Relaxed crystal structures

K3ScV2O8 (P-3m1), relaxed in PBE:
{"group": "P-3m1", "cell": {"a": 5.821, "c": 7.571}, "sites": [["K", "1a", 0, 0, 0], ["K", "2d", "1/3", "2/3", 0.3078], ["Sc", "1b", 0, 0, 0.5], ["V", "2d", "1/3", "2/3", 0.7443], ["O", "2d", "1/3", "2/3", 0.9633], ["O", "6i", 0.1705, 0.8295, 0.6651]]}

KScO2 (R-3m), relaxed in PBE:
{"group": "R-3m", "cell": {"a": 3.242, "c": 18.445}, "sites": [["K", "3a", 0, 0, 0], ["Sc", "3b", 0, 0, 0.5], ["O", "6c", 0, 0, 0.2258]]}

Sc2O3 (C2/m), relaxed in PBE:
{"group": "C2/m", "cell": {"a": 13.364, "b": 3.209, "c": 8.041, "beta": 100.75}, "sites": [["Sc", "4i", 0.6358, 0, 0.4876], ["Sc", "4i", 0.6922, 0, 0.1365], ["Sc", "4i", 0.9694, 0, 0.184], ["O", "4i", 0.1259, 0, 0.2794], ["O", "4i", 0.8264, 0, 0.0348], ["O", "4i", 0.791, 0, 0.3786], ["O", "4i", 0.4667, 0, 0.3411], ["O", "2b", 0, 0.5, 0]]}

Sc2O3 (Pbcn), relaxed in PBE:
{"group": "Pbcn", "cell": {"a": 7.795, "b": 5.357, "c": 5.51}, "sites": [["Sc", "8d", 0.1131, 0.7524, 0.0284], ["O", "8d", 0.8482, 0.6072, 0.1017], ["O", "4c", 0, 0.0458, 0.25]]}

ScVO4 (I41/amd), relaxed in PBE:
{"group": "I4_1/amd", "origin": 2, "cell": {"a": 6.841, "c": 6.155}, "sites": [["Sc", "4a", 0, 0.75, 0.125], ["V", "4b", 0, 0.25, 0.375], ["O", "16h", 0, 0.4431, 0.1973]]}

Sc2O3 (C2/m), relaxed in PBE:
{"group": "C2/m", "cell": {"a": 13.159, "b": 3.283, "c": 6.31, "beta": 104.6}, "sites": [["Sc", "4i", 0.0931, 0, 0.7948], ["Sc", "4i", 0.3418, 0, 0.6819], ["O", "4i", 0.1621, 0, 0.1135], ["O", "4i", 0.4933, 0, 0.2552], ["O", "4i", 0.8261, 0, 0.4394]]}

K2Sc4O7 (P-31m), relaxed in PBE:
{"group": "P-31m", "cell": {"a": 5.519, "c": 7.165}, "sites": [["K", "2c", "1/3", "2/3", 0], ["Sc", "2d", "1/3", "2/3", 0.5], ["Sc", "2e", 0, 0, 0.2713], ["O", "1a", 0, 0, 0], ["O", "6k", 0.3542, 0, 0.3352]]}

KSc3O5 (R32), relaxed in PBE:
{"group": "R32", "cell": {"a": 5.47, "c": 28.367}, "sites": [["K", "6c", 0, 0, 0.1734], ["Sc", "6c", 0, 0, 0.0505], ["Sc", "6c", 0, 0, 0.2966], ["Sc", "6c", 0, 0, 0.4305], ["O", "3b", 0, 0, 0.5], ["O", "9d", 0.3115, 0, 0], ["O", "18f", 0.3444, 0.3111, 0.0843]]}

K3Sc5O9 (P-3m1), relaxed in PBE:
{"group": "P-3m1", "cell": {"a": 6.426, "c": 6.941}, "sites": [["K", "3e", 0.5, 0, 0], ["Sc", "3f", 0.5, 0, 0.5], ["Sc", "2c", 0, 0, 0.2755], ["O", "1a", 0, 0, 0], ["O", "2d", "1/3", "2/3", 0.3359], ["O", "6i", 0.8241, 0.1759, 0.3338]]}

Sc2O3 (Pnma), relaxed in PBE:
{"group": "Pnma", "cell": {"a": 5.635, "b": 3.067, "c": 12.235}, "sites": [["Sc", "4c", 0.7586, 0.25, 0.5505], ["Sc", "4c", 0.1863, 0.25, 0.1967], ["O", "4c", 0.0284, 0.25, 0.3955], ["O", "4c", 0.1317, 0.25, 0.7791], ["O", "4c", 0.8638, 0.25, 0.9356]]}
